Relaxed structures from a DFT study of RuAl (Pm-3m); under a constant hydrostatic pressure of 8 GPa, in shear on (110) along [001]

They can include metastable forms, forms that only their symmetry keeps from distorting, and reference structures, such as a clean host or a free molecule. Many lattices were held, and may come from another functional.

The crystal (RuAl), relaxed in r2SCAN with the lattice free, under a hydrostatic pressure of 8 GPa:
{"group": "Pm-3m", "cell": {"a": 2.948}, "sites": [["Al", "1b", 0.5, 0.5, 0.5], ["Ru", "1a", 0, 0, 0]]}

The crystal (RuAl), relaxed in r2SCAN with its shear strain held at 1.4% and its other strains free, under a hydrostatic pressure of 8 GPa:
{"group": "C2/m", "cell": {"a": 4.17, "b": 4.168, "c": 2.948, "beta": 90.8}, "sites": [["Al", "2d", 0, 0.5, 0.5], ["Ru", "2a", 0, 0, 0]]}

The crystal (RuAl), relaxed in r2SCAN with its shear strain held at 3.5% and its other strains free, under a hydrostatic pressure of 8 GPa:
{"group": "C2/m", "cell": {"a": 4.179, "b": 4.166, "c": 2.946, "beta": 92.0}, "sites": [["Al", "2d", 0, 0.5, 0.5], ["Ru", "2a", 0, 0, 0]]}

The crystal (RuAl), relaxed in r2SCAN with its shear strain held at 7% and its other strains free, under a hydrostatic pressure of 8 GPa:
{"group": "C2/m", "cell": {"a": 4.207, "b": 4.159, "c": 2.943, "beta": 93.98}, "sites": [["Al", "2d", 0, 0.5, 0.5], ["Ru", "2a", 0, 0, 0]]}

The crystal (RuAl), relaxed in r2SCAN with its shear strain held at 10.5% and its other strains free, under a hydrostatic pressure of 8 GPa:
{"group": "C2/m", "cell": {"a": 4.252, "b": 4.149, "c": 2.939, "beta": 95.91}, "sites": [["Al", "2d", 0, 0.5, 0.5], ["Ru", "2a", 0, 0, 0]]}

The crystal (RuAl), relaxed in r2SCAN with its shear strain held at 14% and its other strains free, under a hydrostatic pressure of 8 GPa:
{"group": "C2/m", "cell": {"a": 4.31, "b": 4.136, "c": 2.933, "beta": 97.78}, "sites": [["Al", "2d", 0, 0.5, 0.5], ["Ru", "2a", 0, 0, 0]]}

The crystal (RuAl), relaxed in r2SCAN with its shear strain held at 17.5% and its other strains free, under a hydrostatic pressure of 8 GPa:
{"group": "C2/m", "cell": {"a": 4.379, "b": 4.122, "c": 2.928, "beta": 99.59}, "sites": [["Al", "2d", 0, 0.5, 0.5], ["Ru", "2a", 0, 0, 0]]}

The crystal (RuAl), relaxed in r2SCAN with its shear strain held at 21% and its other strains free, under a hydrostatic pressure of 8 GPa:
{"group": "C2/m", "cell": {"a": 4.456, "b": 4.107, "c": 2.923, "beta": 101.33}, "sites": [["Al", "2d", 0, 0.5, 0.5], ["Ru", "2a", 0, 0, 0]]}

The crystal (RuAl), relaxed in r2SCAN with its shear strain held at 28% and its other strains free, under a hydrostatic pressure of 8 GPa:
{"group": "C2/m", "cell": {"a": 4.621, "b": 4.075, "c": 2.92, "beta": 104.63}, "sites": [["Al", "2d", 0, 0.5, 0.5], ["Ru", "2a", 0, 0, 0]]}

The crystal (RuAl), relaxed in r2SCAN with its shear strain held at 31.5% and its other strains free, under a hydrostatic pressure of 8 GPa:
{"group": "C2/m", "cell": {"a": 4.704, "b": 4.063, "c": 2.919, "beta": 106.21}, "sites": [["Al", "2d", 0, 0.5, 0.5], ["Ru", "2a", 0, 0, 0]]}

The crystal (RuAl), relaxed in r2SCAN with its shear strain held at 24.5% and its other strains free, under a hydrostatic pressure of 8 GPa:
{"group": "C2/m", "cell": {"a": 4.539, "b": 4.091, "c": 2.919, "beta": 103.0}, "sites": [["Al", "2d", 0, 0.5, 0.5], ["Ru", "2a", 0, 0, 0]]}

The crystal (RuAl), relaxed in PBEsol with the lattice free, under a hydrostatic pressure of 8 GPa:
{"group": "Pm-3m", "cell": {"a": 2.944}, "sites": [["Al", "1b", 0.5, 0.5, 0.5], ["Ru", "1a", 0, 0, 0]]}

The crystal (RuAl), relaxed in PBEsol with its shear strain held at 1.4% and its other strains free, under a hydrostatic pressure of 8 GPa:
{"group": "C2/m", "cell": {"a": 4.164, "b": 4.162, "c": 2.943, "beta": 90.8}, "sites": [["Al", "2d", 0, 0.5, 0.5], ["Ru", "2a", 0, 0, 0]]}

The crystal (RuAl), relaxed in PBEsol with its shear strain held at 3.5% and its other strains free, under a hydrostatic pressure of 8 GPa:
{"group": "C2/m", "cell": {"a": 4.173, "b": 4.161, "c": 2.942, "beta": 92.0}, "sites": [["Al", "2d", 0, 0.5, 0.5], ["Ru", "2a", 0, 0, 0]]}

The crystal (RuAl), relaxed in PBEsol with its shear strain held at 7% and its other strains free, under a hydrostatic pressure of 8 GPa:
{"group": "C2/m", "cell": {"a": 4.202, "b": 4.154, "c": 2.938, "beta": 93.98}, "sites": [["Al", "2d", 0, 0.5, 0.5], ["Ru", "2a", 0, 0, 0]]}

The crystal (RuAl), relaxed in PBEsol with its shear strain held at 10.5% and its other strains free, under a hydrostatic pressure of 8 GPa:
{"group": "C2/m", "cell": {"a": 4.248, "b": 4.145, "c": 2.932, "beta": 95.91}, "sites": [["Al", "2d", 0, 0.5, 0.5], ["Ru", "2a", 0, 0, 0]]}

The crystal (RuAl), relaxed in PBEsol with its shear strain held at 14% and its other strains free, under a hydrostatic pressure of 8 GPa:
{"group": "C2/m", "cell": {"a": 4.307, "b": 4.133, "c": 2.927, "beta": 97.78}, "sites": [["Al", "2d", 0, 0.5, 0.5], ["Ru", "2a", 0, 0, 0]]}

The crystal (RuAl), relaxed in PBEsol with its shear strain held at 17.5% and its other strains free, under a hydrostatic pressure of 8 GPa:
{"group": "C2/m", "cell": {"a": 4.377, "b": 4.119, "c": 2.921, "beta": 99.58}, "sites": [["Al", "2d", 0, 0.5, 0.5], ["Ru", "2a", 0, 0, 0]]}

The crystal (RuAl), relaxed in PBEsol with its shear strain held at 21% and its other strains free, under a hydrostatic pressure of 8 GPa:
{"group": "C2/m", "cell": {"a": 4.457, "b": 4.105, "c": 2.914, "beta": 101.31}, "sites": [["Al", "2d", 0, 0.5, 0.5], ["Ru", "2a", 0, 0, 0]]}

The crystal (RuAl), relaxed in PBEsol with its shear strain held at 28% and its other strains free, under a hydrostatic pressure of 8 GPa:
{"group": "C2/m", "cell": {"a": 4.625, "b": 4.075, "c": 2.908, "beta": 104.6}, "sites": [["Al", "2d", 0, 0.5, 0.5], ["Ru", "2a", 0, 0, 0]]}

The crystal (RuAl), relaxed in PBEsol with its shear strain held at 24.5% and its other strains free, under a hydrostatic pressure of 8 GPa:
{"group": "C2/m", "cell": {"a": 4.54, "b": 4.09, "c": 2.909, "beta": 102.98}, "sites": [["Al", "2d", 0, 0.5, 0.5], ["Ru", "2a", 0, 0, 0]]}

The crystal (RuAl), relaxed in RPBE with the lattice free, under a hydrostatic pressure of 8 GPa:
{"group": "Pm-3m", "cell": {"a": 2.982}, "sites": [["Al", "1b", 0.5, 0.5, 0.5], ["Ru", "1a", 0, 0, 0]]}

The crystal (RuAl), relaxed in RPBE with its shear strain held at 1.4% and its other strains free, under a hydrostatic pressure of 8 GPa:
{"group": "C2/m", "cell": {"a": 4.219, "b": 4.218, "c": 2.982, "beta": 90.8}, "sites": [["Al", "2d", 0, 0.5, 0.5], ["Ru", "2a", 0, 0, 0]]}

The crystal (RuAl), relaxed in RPBE with its shear strain held at 3.5% and its other strains free, under a hydrostatic pressure of 8 GPa:
{"group": "C2/m", "cell": {"a": 4.228, "b": 4.215, "c": 2.981, "beta": 92.0}, "sites": [["Al", "2d", 0, 0.5, 0.5], ["Ru", "2a", 0, 0, 0]]}

The crystal (RuAl), relaxed in RPBE with its shear strain held at 7% and its other strains free, under a hydrostatic pressure of 8 GPa:
{"group": "C2/m", "cell": {"a": 4.258, "b": 4.209, "c": 2.977, "beta": 93.98}, "sites": [["Al", "2d", 0, 0.5, 0.5], ["Ru", "2a", 0, 0, 0]]}

The crystal (RuAl), relaxed in RPBE with its shear strain held at 10.5% and its other strains free, under a hydrostatic pressure of 8 GPa:
{"group": "C2/m", "cell": {"a": 4.304, "b": 4.199, "c": 2.972, "beta": 95.91}, "sites": [["Al", "2d", 0, 0.5, 0.5], ["Ru", "2a", 0, 0, 0]]}

The crystal (RuAl), relaxed in RPBE with its shear strain held at 14% and its other strains free, under a hydrostatic pressure of 8 GPa:
{"group": "C2/m", "cell": {"a": 4.365, "b": 4.186, "c": 2.967, "beta": 97.78}, "sites": [["Al", "2d", 0, 0.5, 0.5], ["Ru", "2a", 0, 0, 0]]}

The crystal (RuAl), relaxed in RPBE with its shear strain held at 17.5% and its other strains free, under a hydrostatic pressure of 8 GPa:
{"group": "C2/m", "cell": {"a": 4.436, "b": 4.171, "c": 2.962, "beta": 99.58}, "sites": [["Al", "2d", 0, 0.5, 0.5], ["Ru", "2a", 0, 0, 0]]}

The crystal (RuAl), relaxed in RPBE with its shear strain held at 21% and its other strains free, under a hydrostatic pressure of 8 GPa:
{"group": "C2/m", "cell": {"a": 4.518, "b": 4.156, "c": 2.956, "beta": 101.31}, "sites": [["Al", "2d", 0, 0.5, 0.5], ["Ru", "2a", 0, 0, 0]]}

The crystal (RuAl), relaxed in RPBE with its shear strain held at 28% and its other strains free, under a hydrostatic pressure of 8 GPa:
{"group": "C2/m", "cell": {"a": 4.687, "b": 4.124, "c": 2.953, "beta": 104.59}, "sites": [["Al", "2d", 0, 0.5, 0.5], ["Ru", "2a", 0, 0, 0]]}

The crystal (RuAl), relaxed in RPBE with its shear strain held at 24.5% and its other strains free, under a hydrostatic pressure of 8 GPa:
{"group": "C2/m", "cell": {"a": 4.602, "b": 4.14, "c": 2.953, "beta": 102.98}, "sites": [["Al", "2d", 0, 0.5, 0.5], ["Ru", "2a", 0, 0, 0]]}
